Relaxed point defects in Bi2Ti4O11 (C2/c)

Each is one defect in a periodic cell, named by the atoms that it adds and removes. Nearby atoms may have rearranged, and its site needn't be the most stable one. Unless it was free, the lattice is the bulk crystal's, which may come from another functional.

One O vacancy (Bi12O65Ti24, charge +2), loosely relaxed in r2SCAN:
101
Lattice="7.3363 -5.7069 0.0081 7.3363 5.7069 0.0081 -0.8034 0 14.9788" pbc="T T T"
Ti 9.471 -0.942 0.277
Ti 2.145 0.983 0.257
Ti 9.48 2.864 0.324
O 9.356 -2.841 0.533
O 2.022 -0.944 0.51
O 9.32 0.966 0.456
O 6.502 -2.889 1.15
O 6.481 0.976 1.132
O 6.503 4.795 1.104
O 3.885 -2.839 1.234
O 11.223 -0.874 1.217
O 3.895 1.008 1.265
O 8.39 -0.944 1.908
O 8.399 2.859 1.93
O 8.43 -4.752 1.983
Ti 8.031 -2.867 2.15
Ti 7.984 0.942 2.112
Ti 8.011 4.773 2.118
Bi 4.576 -1.207 2.696
Bi 11.919 0.711 2.707
Bi 4.588 2.589 2.689
O 9.859 -2.867 3.346
O 2.511 -1.008 3.341
O 9.841 0.904 3.334
O 7.129 1.036 3.744
O 7.14 4.834 3.75
O 7.169 -2.762 3.781
O 4.415 -2.906 4.12
O 4.415 0.913 4.137
O 11.76 -0.972 4.161
Bi 2.339 0.707 4.748
Bi 9.699 -1.179 4.784
Bi 9.68 2.604 4.752
Ti 6.28 -2.851 5.414
Ti 6.241 0.936 5.377
Ti 6.257 4.762 5.383
O 5.851 -4.75 5.572
O 5.847 -0.951 5.555
O 5.863 2.86 5.572
O 3.014 -0.853 6.239
O 10.338 0.987 6.222
O 10.377 -2.814 6.262
O 7.76 -2.883 6.444
O 7.758 0.919 6.362
O 7.756 4.764 6.392
O 4.89 -2.848 6.949
O 12.258 -0.936 7.009
O 4.948 0.96 7.004
Ti 4.768 -0.907 7.239
Ti 12.02 1.012 7.167
Ti 4.769 2.909 7.199
Ti 1.733 -0.959 7.723
Ti 9.104 -2.898 7.781
Ti 8.985 0.893 7.757
O 8.929 -0.998 8.045
O 8.84 2.844 8.036
O 1.535 0.92 8.079
O 6.067 -1.028 8.606
O 5.9 -4.746 8.706
O 3.45 -1.065 8.698
O 10.724 0.932 8.716
O 3.503 2.772 8.742
O 6.029 2.823 8.717
O 7.91 0.915 9.382
Ti 7.448 -4.756 9.517
O 8.052 -2.906 9.517
O 7.976 4.764 9.488
Ti 7.58 -0.992 9.608
Ti 7.711 2.889 9.63
Bi 11.459 -0.632 10.097
Bi 4.827 1.504 10.104
Bi 4.157 -2.519 10.195
O 9.405 -0.844 10.884
O 9.376 2.832 10.885
O 6.652 -1 11.207
O 6.603 2.552 11.191
O 6.953 -4.786 11.301
O 11.415 0.99 11.606
O 4.011 2.876 11.588
O 3.955 -0.908 11.66
Bi 9.329 -2.541 12.312
Bi 9.369 1.093 12.355
Bi 2.004 -0.996 12.533
Ti 5.915 -4.749 12.844
Ti 5.881 -0.944 12.892
Ti 5.886 2.862 12.939
O 5.513 4.756 13.042
O 5.493 -2.856 13.062
O 5.503 0.939 13.102
O 10.009 -1.031 13.699
O 2.64 0.851 13.746
O 10.019 2.952 13.703
O 7.454 -0.996 13.789
O 7.477 2.912 13.771
O 7.321 -4.748 13.969
O 11.796 0.951 14.412
O 4.573 -0.964 14.501
O 4.567 2.849 14.451
Ti 4.466 -2.887 14.747
Ti 11.762 -0.949 14.734
Ti 4.389 0.916 14.73

One Ti vacancy (Bi12O66Ti23, charge -4), loosely relaxed in r2SCAN:
101
Lattice="7.3363 -5.7069 0.0081 7.3363 5.7069 0.0081 -0.8034 0 14.9788" pbc="T T T"
Ti 9.506 -0.979 0.331
Ti 9.518 2.884 0.296
O 1.955 -0.992 0.483
O 9.339 -2.796 0.599
O 9.382 0.956 0.572
O 6.637 0.921 1.015
O 6.568 -2.931 1.086
O 6.548 4.908 1.13
O 3.943 -2.761 1.262
O 11.282 -0.878 1.294
O 4.084 0.942 1.394
Ti 8.137 -2.942 2.027
O 8.451 -0.949 2.035
O 8.42 2.862 1.96
Ti 8.137 4.823 1.993
Ti 8.038 0.948 2.095
O 8.376 -4.767 2.521
Bi 4.663 -1.117 2.691
Bi 11.941 0.748 2.735
Bi 4.69 2.589 2.754
O 2.588 -1.029 3.328
O 9.935 -2.886 3.401
O 9.882 0.953 3.379
O 7.059 1.021 3.73
O 7.157 -2.641 3.758
O 7.167 4.591 3.759
O 4.443 -2.865 4.137
O 11.755 -0.952 4.149
O 4.383 0.892 4.136
Bi 2.229 0.803 4.564
Bi 9.691 -1.123 4.791
Bi 9.726 2.713 4.807
Ti 6.271 -2.85 5.311
Ti 6.273 4.719 5.305
O 5.881 -4.767 5.448
Ti 6.255 0.942 5.405
O 5.804 2.83 5.535
O 5.857 -0.943 5.575
O 10.352 -2.752 6.242
O 3.027 -0.995 6.243
O 10.358 0.981 6.207
O 7.752 -2.891 6.39
O 7.767 0.95 6.382
O 7.734 4.737 6.409
O 4.899 -2.862 6.937
O 12.241 -0.956 6.951
O 4.896 0.946 6.985
Ti 12.142 0.955 7.207
Ti 4.775 -0.956 7.251
Ti 4.765 2.882 7.26
Ti 9.054 -2.891 7.718
Ti 1.733 -0.969 7.68
Ti 9.088 0.922 7.753
O 8.923 -0.97 8.008
O 1.664 0.926 8.009
O 8.955 2.824 8.015
O 6.213 -4.763 8.361
O 6.09 -0.988 8.595
O 6.11 2.856 8.558
O 10.852 0.86 8.709
O 3.466 2.813 8.743
O 3.473 -1.006 8.77
O 7.968 -2.882 9.404
O 7.973 0.932 9.394
O 7.978 4.737 9.396
Ti 7.559 -4.786 9.579
Ti 7.606 -0.977 9.623
Ti 7.602 2.861 9.602
Bi 4.076 -2.523 10.308
Bi 11.41 -0.739 10.253
Bi 4.018 1.145 10.291
O 9.366 -0.932 10.869
O 1.938 0.977 10.934
O 9.361 2.837 10.871
O 6.382 -4.878 10.969
O 6.69 -1.012 11.235
O 6.663 2.782 11.203
O 3.973 -0.836 11.668
O 11.241 0.942 11.69
O 3.952 2.888 11.673
Bi 9.211 1.193 12.339
Bi 9.24 -2.714 12.507
Bi 1.807 -0.464 12.697
Ti 5.824 -4.741 12.783
Ti 5.869 -0.89 12.902
Ti 5.891 2.834 12.896
O 5.442 -2.831 13.017
O 5.543 0.963 13.047
O 5.498 4.741 13.059
O 7.503 -4.721 13.311
O 2.839 1.157 13.579
O 10.022 -1.023 13.8
O 10.021 2.708 13.783
O 7.446 2.83 13.809
O 7.392 -0.966 13.889
O 11.946 0.948 14.448
O 4.488 -0.94 14.469
O 4.63 2.871 14.559
Ti 4.435 -2.88 14.728
Ti 11.777 -0.958 14.762
Ti 4.285 0.955 14.818

One Bi vacancy (Bi11O66Ti24, charge -3), loosely relaxed in r2SCAN:
101
Lattice="7.3363 -5.7069 0.0081 7.3363 5.7069 0.0081 -0.8034 0 14.9788" pbc="T T T"
Ti 9.502 -0.914 0.249
Ti 2.138 0.982 0.246
Ti 9.494 2.885 0.249
O 9.301 0.956 0.445
O 9.4 -2.845 0.522
O 2.076 -0.948 0.501
O 6.568 -2.889 1.084
O 6.571 4.794 1.078
O 3.898 -2.94 1.215
O 11.246 -0.788 1.237
O 6.455 0.928 1.212
O 3.874 0.976 1.286
O 8.344 2.848 1.836
O 8.411 -4.755 1.919
O 8.404 -0.938 1.9
Ti 8.046 0.959 2.139
Ti 8.067 -2.863 2.172
Ti 8.089 4.772 2.199
Bi 11.886 0.822 2.727
Bi 4.494 -0.999 2.768
Bi 4.505 2.577 2.76
O 9.81 -2.784 3.322
O 2.444 -1.15 3.287
O 9.86 0.997 3.309
O 7.099 -2.728 3.729
O 7.076 4.699 3.719
O 7.297 1.018 3.815
O 4.633 0.848 4.04
O 4.42 -2.825 4.196
O 11.736 -0.913 4.183
Bi 9.678 -1.144 4.775
Bi 9.673 2.864 4.814
Ti 6.197 0.946 5.321
Ti 6.248 -2.861 5.379
Ti 6.229 4.754 5.371
O 5.783 2.842 5.518
O 5.888 -4.752 5.555
O 5.856 -0.946 5.583
O 10.375 -2.612 6.304
O 3.047 -1.199 6.319
O 10.372 1.012 6.285
O 7.766 -2.803 6.361
O 7.729 4.634 6.378
O 7.694 0.964 6.453
O 4.999 -2.869 7.024
O 12.314 -0.931 7.009
O 4.863 0.952 6.962
Ti 4.743 -0.919 7.215
Ti 4.756 2.873 7.222
Ti 12.095 0.978 7.251
Ti 9.057 -2.883 7.691
Ti 1.719 -0.957 7.658
Ti 9.025 0.938 7.701
O 8.915 -0.961 8.046
O 1.541 0.929 7.962
O 8.948 2.834 8.077
O 6.053 -0.968 8.624
O 6.071 2.842 8.588
O 6.052 -4.775 8.659
O 3.466 2.736 8.732
O 3.464 -0.91 8.79
O 10.814 0.897 8.774
O 7.985 -2.871 9.41
O 7.968 0.94 9.443
O 7.971 4.744 9.412
Ti 7.595 -4.766 9.588
Ti 7.588 -0.952 9.575
Ti 7.591 2.859 9.577
Bi 4.145 -2.561 10.145
Bi 11.505 -0.669 10.183
Bi 4.17 1.181 10.166
O 9.455 -0.925 10.847
O 2.119 0.961 10.83
O 9.438 2.905 10.858
O 6.728 -1.035 11.244
O 6.709 2.76 11.229
O 6.749 -4.853 11.252
O 11.366 0.991 11.632
O 4.027 -0.923 11.652
O 4.023 2.858 11.653
Bi 9.311 -2.581 12.303
Bi 1.967 -0.698 12.316
Bi 9.31 1.24 12.316
Ti 5.86 -4.754 12.876
Ti 5.875 -0.971 12.881
Ti 5.865 2.858 12.873
O 5.491 -2.866 13.049
O 5.5 0.934 13.105
O 5.481 4.743 13.051
O 10.005 -1.025 13.73
O 2.675 0.895 13.749
O 10.007 2.84 13.694
O 7.415 2.865 13.815
O 7.391 -4.77 13.871
O 7.402 -0.996 13.852
O 11.871 0.94 14.435
O 4.548 -0.971 14.494
O 4.559 2.834 14.507
Ti 4.431 -2.88 14.794
Ti 11.792 -0.966 14.808
Ti 4.433 0.925 14.775

One interstitial O atom (Bi12O67Ti24, charge -2), loosely relaxed in r2SCAN:
103
Lattice="7.3363 -5.7069 0.0081 7.3363 5.7069 0.0081 -0.8034 0 14.9788" pbc="T T T"
Ti 9.497 -0.949 0.3
Ti 2.157 1.024 0.289
Ti 9.538 2.898 0.278
O 9.377 -2.853 0.487
O 1.997 -0.943 0.49
O 9.452 0.97 0.538
O 6.555 0.969 1.059
O 6.551 -2.76 1.16
O 11.245 -1.065 1.237
O 6.494 4.771 1.198
O 3.935 -2.69 1.253
O 3.939 0.929 1.267
O 8.42 -0.913 1.856
O 1.163 0.946 1.945
O 8.472 2.862 1.946
Ti 8.034 0.956 2.107
Ti 8.048 4.761 2.139
Ti 7.917 -2.87 2.394
Bi 4.568 -0.923 2.66
Bi 4.567 2.857 2.691
Bi 12.017 0.915 2.753
O 9.848 -2.799 3.357
O 2.553 -0.948 3.357
O 9.803 0.897 3.44
O 6.748 -3.918 3.539
O 7.067 1.1 3.688
O 7.239 4.654 3.807
O 7.547 -1.798 3.979
O 4.427 -2.904 4.099
O 11.853 -0.95 4.055
O 4.407 0.979 4.129
Bi 9.63 -1.075 4.788
Bi 2.39 0.776 4.834
Bi 9.7 2.671 4.781
Ti 6.355 -2.854 5.129
Ti 6.246 0.947 5.349
Ti 6.265 4.747 5.388
O 5.782 -0.932 5.522
O 13.182 0.905 5.635
O 5.848 2.856 5.578
O 10.365 -2.941 6.246
O 3.029 -0.871 6.242
O 7.747 -2.975 6.341
O 7.806 0.907 6.29
O 10.392 1.121 6.278
O 7.747 4.759 6.438
O 4.983 -2.832 6.948
O 12.186 -0.961 6.989
O 4.967 0.949 6.998
Ti 4.815 -0.938 7.21
Ti 12.151 1.043 7.218
Ti 4.758 2.893 7.23
Ti 9.029 -2.889 7.683
Ti 9.066 0.932 7.721
Ti 1.727 -0.975 7.757
O 8.914 -0.979 7.946
O 1.608 0.922 8.039
O 8.889 2.832 7.994
O 6.085 -0.963 8.607
O 6.056 2.851 8.638
O 6.06 -4.785 8.651
O 3.477 -1.054 8.727
O 10.782 0.891 8.75
O 3.45 2.825 8.752
O 7.973 -2.868 9.391
O 7.977 0.932 9.388
O 7.991 4.74 9.441
Ti 7.599 -4.755 9.6
Ti 7.599 -0.962 9.588
Ti 7.59 2.843 9.595
Bi 4.173 -2.58 10.194
Bi 11.505 -0.666 10.156
Bi 4.169 1.262 10.172
O 9.446 -0.919 10.818
O 2.119 0.997 10.843
O 9.459 2.87 10.842
O 6.734 -1.054 11.221
O 6.751 2.764 11.246
O 6.762 -4.829 11.26
O 4.034 -0.917 11.643
O 4.044 2.901 11.643
O 11.388 0.974 11.665
Bi 9.33 -2.546 12.326
Bi 1.987 -0.655 12.311
Bi 9.337 1.219 12.343
Ti 5.9 -4.747 12.893
Ti 5.905 -0.942 12.883
Ti 5.911 2.868 12.894
O 5.504 0.952 13.046
O 5.519 -2.855 13.086
O 5.526 4.755 13.095
O 10.049 -0.938 13.7
O 2.685 0.925 13.721
O 10.045 2.803 13.75
O 7.444 -0.94 13.826
O 7.415 -4.77 13.872
O 7.43 2.821 13.865
O 4.571 -0.945 14.45
O 11.919 0.954 14.545
O 4.566 2.851 14.469
Ti 4.425 0.95 14.721
Ti 4.471 -2.841 14.793
Ti 11.749 -0.95 14.763

One interstitial Ti atom (Bi12O66Ti25, charge +4), loosely relaxed in r2SCAN:
103
Lattice="7.3363 -5.7069 0.0081 7.3363 5.7069 0.0081 -0.8034 0 14.9788" pbc="T T T"
Ti 9.422 -0.949 0.218
Ti 2.08 0.944 0.206
Ti 9.759 2.852 0.273
Ti 6.936 2.853 0.543
O 9.396 -2.851 0.597
O 2.039 -0.969 0.566
O 9.373 0.979 0.572
O 6.588 -2.861 1.019
O 6.546 4.612 1.046
O 6.547 1.092 1.055
O 3.972 -2.821 1.301
O 11.219 -0.853 1.268
O 3.876 0.918 1.265
O 8.359 -4.751 1.943
O 8.366 -0.955 1.947
O 8.298 2.857 1.918
Ti 8.014 -2.857 2.167
Ti 8.153 0.853 2.281
Ti 8.163 4.85 2.283
Bi 4.379 2.672 2.743
Bi 4.563 -1.089 2.838
Bi 11.88 0.762 2.809
O 2.443 -0.977 3.406
O 9.783 0.972 3.406
O 9.709 -2.887 3.461
O 6.995 -2.798 3.697
O 7.054 0.913 3.724
O 7.049 4.857 3.72
O 4.36 -2.87 4.196
O 11.683 -1.002 4.175
O 4.343 0.932 4.169
Bi 9.666 -1.121 4.971
Bi 2.328 0.859 4.991
Bi 9.685 2.732 4.959
Ti 6.258 -2.862 5.396
Ti 6.256 0.952 5.415
Ti 6.249 4.741 5.41
O 5.841 -4.759 5.566
O 5.836 -0.952 5.562
O 5.867 2.849 5.576
O 10.384 -2.872 6.234
O 7.813 -2.861 6.316
O 3.043 -0.956 6.255
O 10.379 0.981 6.258
O 7.786 0.944 6.357
O 7.782 4.746 6.356
O 4.935 -2.853 7.021
O 12.24 -0.958 7
O 4.913 0.951 6.998
Ti 4.795 -0.952 7.233
Ti 12.126 0.963 7.239
Ti 4.795 2.858 7.258
Ti 9.056 -2.875 7.78
Ti 1.721 -0.968 7.758
Ti 9.063 0.923 7.765
O 8.923 -0.97 7.979
O 1.575 0.933 7.971
O 8.922 2.839 8.004
O 6.051 -4.789 8.649
O 6.059 -0.941 8.649
O 3.458 2.8 8.731
O 6.064 2.842 8.668
O 3.465 -0.953 8.763
O 10.799 0.908 8.756
O 7.99 -2.866 9.433
O 8.011 0.94 9.445
O 8.004 4.743 9.445
Ti 7.582 -4.769 9.588
Ti 7.589 -0.953 9.591
Ti 7.615 2.846 9.568
Bi 4.189 -2.722 10.148
Bi 11.507 -0.767 10.096
Bi 4.145 0.984 10.054
O 9.465 -0.937 10.83
O 2.116 0.962 10.815
O 9.465 2.875 10.83
O 6.786 -4.818 11.263
O 6.79 -0.983 11.264
O 6.841 2.81 11.303
O 4.03 -0.945 11.581
O 11.37 0.969 11.579
O 4.033 2.83 11.598
Bi 9.267 -2.746 12.18
Bi 1.948 -0.842 12.182
Bi 9.294 1.066 12.181
Ti 5.686 2.843 12.651
Ti 5.838 -4.789 12.818
Ti 5.843 -0.928 12.823
O 5.462 -2.862 13.03
O 5.403 0.952 13.043
O 5.389 4.731 13.023
O 9.927 -1.022 13.708
O 2.588 0.922 13.697
O 9.943 2.817 13.703
O 7.292 -4.789 13.925
O 7.3 -0.933 13.928
O 7.177 2.857 14.055
O 4.482 -0.973 14.466
O 11.807 0.947 14.463
O 4.484 2.839 14.545
Ti 4.513 -2.867 14.734
Ti 11.556 -0.849 14.704
Ti 4.221 0.817 14.707

One interstitial Ti atom (Bi12O66Ti25, charge +3, atomic moments summing to 0.9 μB), loosely relaxed in r2SCAN:
103
Lattice="7.3363 -5.7069 0.0081 7.3363 5.7069 0.0081 -0.8034 0 14.9788" pbc="T T T"
Ti 9.437 -0.943 0.226
Ti 2.093 0.942 0.214
Ti 9.751 2.853 0.284
O 9.404 -2.853 0.595
O 2.038 -0.971 0.555
O 9.374 0.974 0.565
Ti 6.918 2.853 0.563
O 6.591 -2.855 1.001
O 6.529 1.048 1.078
O 6.528 4.655 1.078
O 3.971 -2.819 1.296
O 11.218 -0.881 1.287
O 3.871 0.925 1.273
O 8.37 -4.75 1.941
O 8.377 -0.957 1.945
O 8.322 2.853 1.938
Ti 8.016 -2.859 2.143
Ti 8.131 4.826 2.25
Ti 8.128 0.871 2.253
Bi 4.369 2.676 2.73
Bi 4.552 -1.076 2.834
Bi 11.872 0.756 2.806
O 2.457 -0.961 3.415
O 9.795 0.946 3.416
O 9.715 -2.886 3.458
O 7 -2.808 3.691
O 7.067 0.932 3.742
O 7.06 4.83 3.739
O 4.368 -2.869 4.189
O 11.697 -1.005 4.182
O 4.361 0.936 4.17
Bi 9.688 2.729 4.923
Bi 9.664 -1.112 4.951
Bi 2.338 0.84 4.956
Ti 6.259 -2.863 5.383
Ti 6.254 0.954 5.41
Ti 6.25 4.738 5.408
O 5.842 -4.76 5.561
O 5.836 -0.951 5.56
O 5.87 2.849 5.59
O 10.385 -2.858 6.236
O 7.81 -2.859 6.312
O 3.041 -0.962 6.251
O 10.377 0.988 6.258
O 7.779 0.941 6.373
O 7.78 4.75 6.37
O 4.938 -2.854 7.019
O 12.239 -0.956 7.009
O 4.905 0.949 7.002
Ti 4.792 -0.956 7.236
Ti 12.128 0.964 7.238
Ti 4.789 2.858 7.259
Ti 9.06 -2.874 7.77
Ti 1.724 -0.964 7.755
Ti 9.061 0.923 7.76
O 8.93 -0.969 7.981
O 1.584 0.936 7.97
O 8.921 2.839 8.008
O 6.052 -4.788 8.643
O 6.061 -0.937 8.642
O 3.456 2.8 8.737
O 6.064 2.838 8.67
O 3.469 -0.956 8.766
O 10.803 0.909 8.76
O 7.983 -2.866 9.42
O 8.01 0.939 9.445
O 8.001 4.744 9.44
Ti 7.582 -4.766 9.591
Ti 7.588 -0.955 9.595
Ti 7.618 2.847 9.57
Bi 11.498 -0.774 10.097
Bi 4.134 0.977 10.057
Bi 4.172 -2.717 10.17
O 9.459 -0.942 10.828
O 2.108 0.967 10.816
O 9.458 2.866 10.835
O 6.784 -4.812 11.255
O 6.789 -0.979 11.26
O 6.839 2.81 11.304
O 4.026 -0.928 11.578
O 11.366 0.962 11.572
O 4.037 2.825 11.605
Bi 9.29 -2.73 12.214
Bi 1.957 -0.822 12.199
Bi 9.3 1.056 12.189
Ti 5.687 2.846 12.656
Ti 5.838 -4.791 12.83
Ti 5.844 -0.926 12.837
O 5.449 -2.863 13.008
O 5.423 0.954 13.044
O 5.412 4.731 13.024
O 9.917 -1 13.706
O 2.579 0.919 13.692
O 9.93 2.814 13.708
O 7.291 -4.772 13.926
O 7.294 -0.953 13.935
O 7.16 2.854 14.076
O 4.469 -0.976 14.43
O 11.807 0.951 14.437
O 4.456 2.84 14.528
Ti 4.506 -2.867 14.716
Ti 11.589 -0.87 14.716
Ti 4.253 0.838 14.717

One interstitial Bi atom (Bi13O66Ti24, charge +5), loosely relaxed in r2SCAN:
103
Lattice="7.3363 -5.7069 0.0081 7.3363 5.7069 0.0081 -0.8034 0 14.9788" pbc="T T T"
Ti 9.375 -0.924 0.202
Ti 2.04 0.968 0.195
Ti 9.892 2.875 0.279
Bi 7.025 2.877 0.504
O 9.426 -2.834 0.576
O 1.965 -1.018 0.565
O 9.288 1.061 0.568
O 6.663 -2.848 0.986
O 6.498 1.028 1.137
O 6.509 4.73 1.118
O 11.188 -0.747 1.228
O 3.837 0.877 1.247
O 4.059 -2.796 1.307
O 8.398 -4.728 1.951
O 8.411 -0.953 1.956
O 8.384 2.872 2.115
Ti 8.04 -2.844 2.189
Ti 0.949 -0.81 2.376
Ti 8.275 0.832 2.383
Bi 4.346 2.62 2.696
Bi 11.982 0.706 2.821
Bi 4.682 -1.107 2.892
O 2.529 -0.934 3.429
O 9.867 0.948 3.421
O 9.707 -2.893 3.475
O 6.975 -2.747 3.673
O 7.116 0.837 3.763
O 7.102 4.955 3.752
O 4.395 -2.871 4.205
O 11.737 -1.032 4.162
O 4.393 0.962 4.165
Bi 9.719 -1.128 4.982
Bi 2.381 0.884 5.04
Bi 9.735 2.75 4.984
Ti 6.288 -2.864 5.41
Ti 6.28 0.954 5.426
Ti 6.274 4.743 5.418
O 5.865 -4.752 5.568
O 5.844 -0.952 5.552
O 5.918 2.85 5.582
O 10.413 -2.87 6.233
O 7.86 -2.85 6.288
O 3.072 -0.984 6.256
O 10.408 1.003 6.261
O 7.802 0.938 6.38
O 7.808 4.753 6.363
O 4.985 -2.85 7.026
O 12.25 -0.951 6.984
O 4.912 0.948 6.984
Ti 4.82 -0.95 7.228
Ti 12.149 0.971 7.234
Ti 4.822 2.866 7.24
Ti 9.082 -2.869 7.794
Ti 1.738 -0.966 7.758
Ti 9.086 0.923 7.76
O 8.945 -0.97 7.98
O 1.594 0.942 7.961
O 8.955 2.843 7.988
O 6.095 2.844 8.613
O 6.063 -4.789 8.655
O 6.07 -0.935 8.657
O 3.476 2.798 8.714
O 3.482 -0.941 8.761
O 10.819 0.924 8.753
O 8.029 0.948 9.429
O 8.021 4.746 9.432
O 8.018 -2.858 9.457
Ti 7.635 2.848 9.523
Ti 7.598 -4.77 9.579
Ti 7.605 -0.934 9.583
Bi 4.154 0.992 10.014
Bi 4.203 -2.702 10.145
Bi 11.523 -0.726 10.077
O 9.475 -0.912 10.804
O 2.124 0.965 10.791
O 9.471 2.89 10.816
O 6.78 2.798 11.21
O 6.814 -4.848 11.262
O 6.822 -0.947 11.273
O 4.04 -0.927 11.579
O 11.385 0.978 11.575
O 3.999 2.837 11.559
Bi 9.225 -2.723 12.087
Bi 1.933 -0.828 12.15
Bi 9.297 1.103 12.173
Ti 5.644 2.858 12.553
Ti 5.831 -4.795 12.793
Ti 5.824 -0.889 12.795
O 5.509 -2.846 13
O 5.386 4.724 13.029
O 5.392 0.991 13.073
O 9.874 -0.968 13.672
O 2.543 0.892 13.678
O 10.026 2.819 13.7
O 7.315 2.871 13.799
O 7.266 -4.792 13.933
O 7.257 -0.896 13.949
O 4.481 -0.966 14.443
O 11.822 0.967 14.432
O 4.366 2.862 14.512
Ti 4.592 -2.856 14.706
Ti 11.463 -0.805 14.654
Ti 4.136 0.796 14.67

One interstitial Bi atom (Bi13O66Ti24, charge +3), loosely relaxed in r2SCAN:
103
Lattice="7.3363 -5.7069 0.0081 7.3363 5.7069 0.0081 -0.8034 0 14.9788" pbc="T T T"
Ti 9.508 -0.912 0.039
Ti 9.449 2.861 0.179
O 9.503 -2.862 0.542
O 1.924 -0.939 0.468
O 9.305 0.942 0.502
O 6.497 -2.854 0.978
O 3.864 -2.757 1.207
O 11.209 -0.787 1.215
O 3.852 0.742 1.157
O 6.544 1.027 1.256
O 6.532 4.666 1.263
O 8.388 -4.676 1.86
O 8.417 -1.029 1.886
Ti 7.825 -2.853 2.149
Ti 8.294 0.764 2.143
Bi 3.648 2.768 2.128
O 8.432 2.863 2.053
Ti 0.995 -0.752 2.161
Bi 4.611 -1.08 2.699
Bi 11.934 0.801 2.776
Bi 6.401 2.873 2.89
O 2.542 -0.842 3.336
O 9.867 0.877 3.33
O 9.448 -2.895 3.585
O 6.823 -2.767 3.639
O 7.311 1.033 3.83
O 7.265 4.723 3.813
O 4.557 0.984 4.035
O 11.785 -0.998 4.101
O 4.345 -2.857 4.151
Bi 9.708 2.79 4.881
Bi 9.778 -1.05 4.957
Bi 2.679 0.899 5.064
Ti 6.265 -2.856 5.412
Ti 6.258 0.896 5.429
O 5.846 -4.745 5.542
Ti 6.3 4.81 5.489
O 5.867 -0.962 5.573
O 5.961 2.862 5.587
O 10.434 -2.772 6.246
O 7.852 -2.859 6.268
O 3.045 -1.133 6.267
O 10.356 1.075 6.263
O 7.702 0.9 6.499
O 7.768 4.804 6.475
O 4.742 0.946 6.829
O 5.02 -2.852 7.041
O 12.251 -0.943 6.975
Ti 4.828 2.878 7.236
Ti 4.802 -0.971 7.28
Ti 12.111 0.989 7.276
Ti 9.058 -2.862 7.761
Ti 1.766 -0.98 7.8
Ti 9.065 0.944 7.778
O 8.969 -0.963 7.996
O 1.657 0.938 7.98
O 8.908 2.838 8.034
O 6.106 -4.821 8.574
O 6.119 -0.821 8.57
O 6.076 2.765 8.63
O 3.486 2.823 8.725
O 3.515 -1.001 8.773
O 10.837 0.902 8.754
O 7.94 -2.858 9.361
O 8.061 0.946 9.51
O 8.022 4.741 9.476
Ti 7.593 -4.761 9.59
Ti 7.613 -0.943 9.608
Ti 7.606 2.844 9.61
Bi 11.5 -0.782 10.135
Bi 4.181 1.153 10.125
Bi 4.227 -2.659 10.231
O 9.448 -0.975 10.809
O 2.107 1.012 10.787
O 9.496 2.893 10.837
O 6.703 -4.834 11.204
O 6.703 -1.028 11.207
O 6.794 2.79 11.287
O 4.021 -0.89 11.593
O 11.342 0.928 11.597
O 4.07 2.854 11.614
Bi 1.937 -0.752 12.135
Bi 9.338 -2.691 12.247
Bi 9.263 1.128 12.169
Ti 5.762 -4.751 12.807
Ti 5.79 -0.965 12.83
Ti 5.816 2.845 12.85
O 5.347 -2.865 12.936
O 5.499 0.934 13.095
O 5.486 4.742 13.094
O 2.661 0.891 13.635
O 10.014 -0.991 13.685
O 9.9 2.757 13.701
O 7.338 -4.665 13.789
O 7.358 -1.066 13.818
O 7.286 2.839 13.946
O 4.554 -0.97 14.457
O 11.888 0.935 14.482
O 4.467 2.829 14.556
Ti 4.309 -2.874 14.703
Ti 11.847 -0.951 14.825
Ti 4.498 0.909 14.81
Ti 1.343 0.91 14.975
